Relaxed structures: Fm-3m Al(111) on I4/mcm Ta2Ni(101)

7 cells of Al(111) on 2 of Ta2Ni(101), with [1-21] along [1-1-1]; the film is strained by +2.5% and −1.7% in the plane and −0.1% along its normal. The learned potential PET-MAD placed the film on the substrate, for up to three pairs of terminations. DFT then relaxed up to 6 Å on each side of the interface, with the rest of the substrate held and the rest of the film rigid, and the same atoms of each slab alone.

The interface (Al42Ni14Ta28), relaxed in r2SCAN+rVV10:
84
Lattice="4.9849 0 0 2.3413 9.691 0 0 0 38.4" pbc="T T F"
Ta 4.051 0.545 6.609
Ta 5.222 5.391 6.609
Ni 1.558 1.138 6.747
Ni 2.728 5.984 6.747
Ta 2.789 3.408 7.226
Ta 3.959 8.253 7.226
Ta 5.195 2.835 8.31
Ta 6.366 7.68 8.31
Ni 0.317 0.24 8.671
Ni 1.487 5.085 8.671
Ta 2.774 0.937 8.981
Ta 3.945 5.782 8.981
Ta 2.792 3.421 10.205
Ta 3.963 8.267 10.205
Ni 5.277 4.159 10.54
Ni 6.447 9.005 10.54
Ta 0.397 1.568 10.902
Ta 1.568 6.414 10.902
Ta 2.818 0.97 12.087
Ta 3.988 5.816 12.087
Ni 4.097 3.225 12.433
Ni 5.268 8.071 12.433
Ta 1.605 3.939 12.779
Ta 2.775 8.785 12.779
Ta 0.444 1.59 13.987
Ta 1.616 6.44 13.978
Ni 2.934 2.296 14.345
Ni 4.095 7.16 14.34
Ta 4.214 4.553 14.677
Ta 5.398 9.399 14.697
Ta 1.652 4.001 15.86
Ta 2.822 8.855 15.938
Ni 1.758 1.345 16.236
Ni 2.94 6.205 16.216
Ta 5.445 6.965 16.53
Ta 4.266 2.077 16.576
Ta 4.303 4.601 17.779
Ta 5.393 9.432 17.883
Ni 1.837 5.243 18.22
Ta 1.823 2.759 18.25
Ta 3.061 7.534 18.319
Ni 0.597 0.456 18.378
Al 5.554 6.832 19.279
Al 4.224 2.178 19.381
Al 5.669 4.258 20.302
Al 3.162 5.563 20.263
Al 6.721 9.296 20.357
Al 1.838 1.388 20.458
Al 4.184 8.453 20.596
Al 3.604 1.454 22.557
Al 3.556 4.189 22.618
Al 6.007 5.606 22.595
Al 1.026 0.067 22.743
Al 1.048 2.837 22.705
Al 3.426 6.937 22.753
Al 5.896 8.323 22.752
Al 2.699 0.029 25.036
Al 5.17 1.414 25.036
Al 2.656 2.798 25.036
Al 5.126 4.183 25.036
Al 2.612 5.567 25.036
Al 5.083 6.952 25.036
Al 2.569 8.336 25.036
Al 4.36 0.029 27.331
Al 1.846 1.414 27.331
Al 4.317 2.798 27.331
Al 1.803 4.183 27.331
Al 4.274 5.567 27.331
Al 1.76 6.952 27.331
Al 4.231 8.336 27.331
Al 1.017 0.015 29.62
Al 3.488 1.399 29.62
Al 0.974 2.784 29.62
Al 3.444 4.168 29.62
Al 5.915 5.553 29.62
Al 3.401 6.937 29.62
Al 5.872 8.321 29.62
Al 2.665 0.003 31.934
Al 5.136 1.388 31.934
Al 2.622 2.772 31.934
Al 5.093 4.157 31.934
Al 2.579 5.541 31.934
Al 5.05 6.925 31.934
Al 2.536 8.31 31.934

The strained slab of Fm-3m Al(111) alone (Al42), relaxed in r2SCAN+rVV10:
42
Lattice="4.9849 0 0 2.3413 9.691 0 0 0 25.6" pbc="T T F"
Al 4.362 0.024 7.049
Al 1.848 1.409 7.049
Al 4.319 2.793 7.049
Al 1.804 4.178 7.049
Al 4.275 5.562 7.049
Al 1.761 6.946 7.049
Al 4.232 8.331 7.049
Al 1.031 0.017 9.363
Al 3.502 1.401 9.363
Al 0.988 2.786 9.363
Al 3.459 4.17 9.363
Al 5.93 5.555 9.363
Al 3.416 6.939 9.363
Al 5.886 8.323 9.363
Al 2.665 0.009 11.653
Al 5.135 1.393 11.653
Al 2.621 2.777 11.653
Al 5.092 4.162 11.653
Al 2.578 5.546 11.653
Al 5.049 6.931 11.653
Al 2.535 8.315 11.653
Al 4.326 0.009 13.948
Al 1.812 1.393 13.948
Al 4.283 2.777 13.948
Al 1.769 4.162 13.948
Al 4.24 5.546 13.948
Al 1.726 6.931 13.948
Al 4.197 8.315 13.948
Al 3.453 1.379 16.237
Al 0.939 2.763 16.237
Al 3.41 4.147 16.237
Al 5.881 5.532 16.237
Al 3.367 6.916 16.237
Al 5.838 8.301 16.237
Al 3.324 9.685 16.237
Al 5.102 1.367 18.551
Al 2.588 2.751 18.551
Al 5.059 4.136 18.551
Al 2.545 5.52 18.551
Al 5.016 6.905 18.551
Al 2.502 8.289 18.551
Al 4.972 9.673 18.551

The interface (Al42Ni14Ta28), relaxed in r2SCAN+rVV10:
84
Lattice="4.9849 0 0 2.3413 9.691 0 0 0 40.32" pbc="T T F"
Ta 5.181 2.824 7.244
Ta 6.352 7.669 7.244
Ta 3.895 0.502 8.207
Ta 5.066 5.347 8.207
Ni 1.473 1.183 8.448
Ni 2.644 6.028 8.448
Ta 2.753 3.473 8.702
Ta 3.924 8.319 8.702
Ta 5.153 2.844 10.04
Ta 6.324 7.689 10.04
Ni 0.302 0.225 10.339
Ni 1.473 5.07 10.339
Ta 2.782 0.95 10.719
Ta 3.953 5.795 10.719
Ta 2.782 3.434 11.915
Ta 3.953 8.279 11.915
Ni 5.275 4.156 12.25
Ni 6.446 9.001 12.25
Ta 0.392 1.556 12.588
Ta 1.562 6.402 12.588
Ta 2.818 0.97 13.797
Ta 3.988 5.816 13.797
Ni 4.097 3.225 14.143
Ni 5.268 8.071 14.143
Ta 1.609 3.934 14.509
Ta 2.779 8.778 14.502
Ta 0.441 1.597 15.685
Ta 1.62 6.44 15.689
Ni 2.933 2.308 16.045
Ni 4.107 7.145 16.049
Ta 4.208 4.564 16.42
Ta 5.386 9.409 16.406
Ta 1.652 3.99 17.608
Ta 2.841 8.829 17.579
Ni 1.771 1.381 17.939
Ni 2.934 6.237 17.97
Ta 4.27 2.111 18.255
Ta 5.45 6.939 18.265
Ta 4.22 4.595 19.433
Ta 5.412 9.438 19.426
Ni 0.537 0.452 19.854
Ni 1.746 5.3 19.946
Al 1.812 2.638 19.992
Al 2.963 7.617 20.006
Al 5.46 7.099 21.244
Al 4.232 1.928 21.264
Al 1.762 0.276 21.809
Al 5.623 4.347 21.838
Al 3.13 5.63 21.849
Al 4.996 0.286 23.921
Al 2.509 1.687 23.934
Al 2.335 7.257 23.865
Al 4.878 3.004 23.978
Al 4.836 5.857 23.988
Al 4.87 8.574 23.953
Al 2.343 4.408 24.057
Al 1.62 0.267 26.32
Al 4.091 1.651 26.32
Al 1.577 3.035 26.32
Al 4.048 4.42 26.32
Al 1.534 5.804 26.32
Al 4.005 7.189 26.32
Al 6.476 8.573 26.32
Al 3.282 0.267 28.615
Al 0.768 1.651 28.615
Al 3.239 3.035 28.615
Al 5.71 4.42 28.615
Al 3.196 5.804 28.615
Al 5.667 7.189 28.615
Al 3.152 8.573 28.615
Al 4.923 0.252 30.904
Al 2.409 1.636 30.904
Al 4.88 3.021 30.904
Al 2.366 4.405 30.904
Al 4.837 5.79 30.904
Al 2.323 7.174 30.904
Al 4.794 8.559 30.904
Al 1.587 0.24 33.218
Al 4.058 1.625 33.218
Al 1.544 3.009 33.218
Al 4.014 4.394 33.218
Al 1.501 5.778 33.218
Al 3.971 7.162 33.218
Al 6.442 8.547 33.218

The interface (Al42Ni14Ta28), relaxed in r2SCAN+rVV10:
84
Lattice="4.9849 0 0 2.3413 9.691 0 0 0 40.32" pbc="T T F"
Ni 1.544 1.337 7.191
Ni 2.715 6.183 7.191
Ta 2.782 3.496 7.688
Ta 3.953 8.342 7.688
Ta 5.197 2.803 8.737
Ta 6.368 7.649 8.737
Ni 0.302 0.237 8.973
Ni 1.472 5.083 8.973
Ta 2.859 0.952 9.235
Ta 4.03 5.798 9.235
Ta 2.793 3.443 10.561
Ta 3.964 8.288 10.561
Ni 5.278 4.166 10.882
Ni 6.449 9.012 10.882
Ta 0.4 1.552 11.25
Ta 1.571 6.398 11.25
Ta 2.818 0.97 12.431
Ta 3.988 5.816 12.431
Ni 4.097 3.225 12.777
Ni 5.268 8.071 12.777
Ta 1.605 3.939 13.123
Ta 2.775 8.785 13.123
Ta 0.434 1.589 14.332
Ta 1.605 6.435 14.332
Ni 2.933 2.307 14.683
Ni 4.093 7.147 14.668
Ta 4.198 4.565 15.045
Ta 5.36 9.422 15.039
Ta 1.646 3.962 16.221
Ta 2.811 8.842 16.181
Ni 1.781 1.394 16.61
Ni 2.919 6.246 16.589
Ta 4.254 2.089 16.93
Ta 5.403 6.963 16.878
Ta 4.255 4.576 18.141
Ta 5.424 9.424 18.229
Ni 0.616 0.449 18.443
Ni 1.75 5.252 18.428
Ta 2.909 7.67 18.775
Ta 1.912 2.768 18.856
Ta 5.321 6.848 19.724
Ta 4.329 1.868 19.93
Al 2.935 5.408 20.479
Al 1.757 0.551 20.646
Al 5.397 4.268 20.794
Al 6.47 9.009 20.964
Al 2.696 3.056 21.734
Al 3.758 7.773 21.799
Al 6.149 6.523 22.203
Al 4.822 1.351 22.752
Al 4.754 4.005 23.777
Al 4.603 9.623 23.759
Al 2.111 8.389 23.991
Al 2.305 5.27 24.125
Al 2.108 2.534 24.188
Al 4.575 6.822 24.249
Al 3.063 1.21 26.418
Al 5.534 2.595 26.418
Al 3.02 3.979 26.418
Al 5.491 5.363 26.418
Al 2.977 6.748 26.418
Al 5.448 8.132 26.418
Al 2.934 9.517 26.418
Al 1.402 1.21 28.713
Al 3.873 2.595 28.713
Al 1.359 3.979 28.713
Al 3.829 5.363 28.713
Al 6.3 6.748 28.713
Al 3.786 8.132 28.713
Al 6.257 9.517 28.713
Al 4.745 1.225 31.003
Al 2.231 2.609 31.003
Al 4.702 3.993 31.003
Al 2.188 5.378 31.003
Al 4.659 6.762 31.003
Al 2.145 8.147 31.003
Al 4.616 9.531 31.003
Al 3.097 1.236 33.316
Al 5.568 2.621 33.316
Al 3.054 4.005 33.316
Al 5.525 5.389 33.316
Al 3.011 6.774 33.316
Al 5.481 8.158 33.316
Al 2.967 9.543 33.316
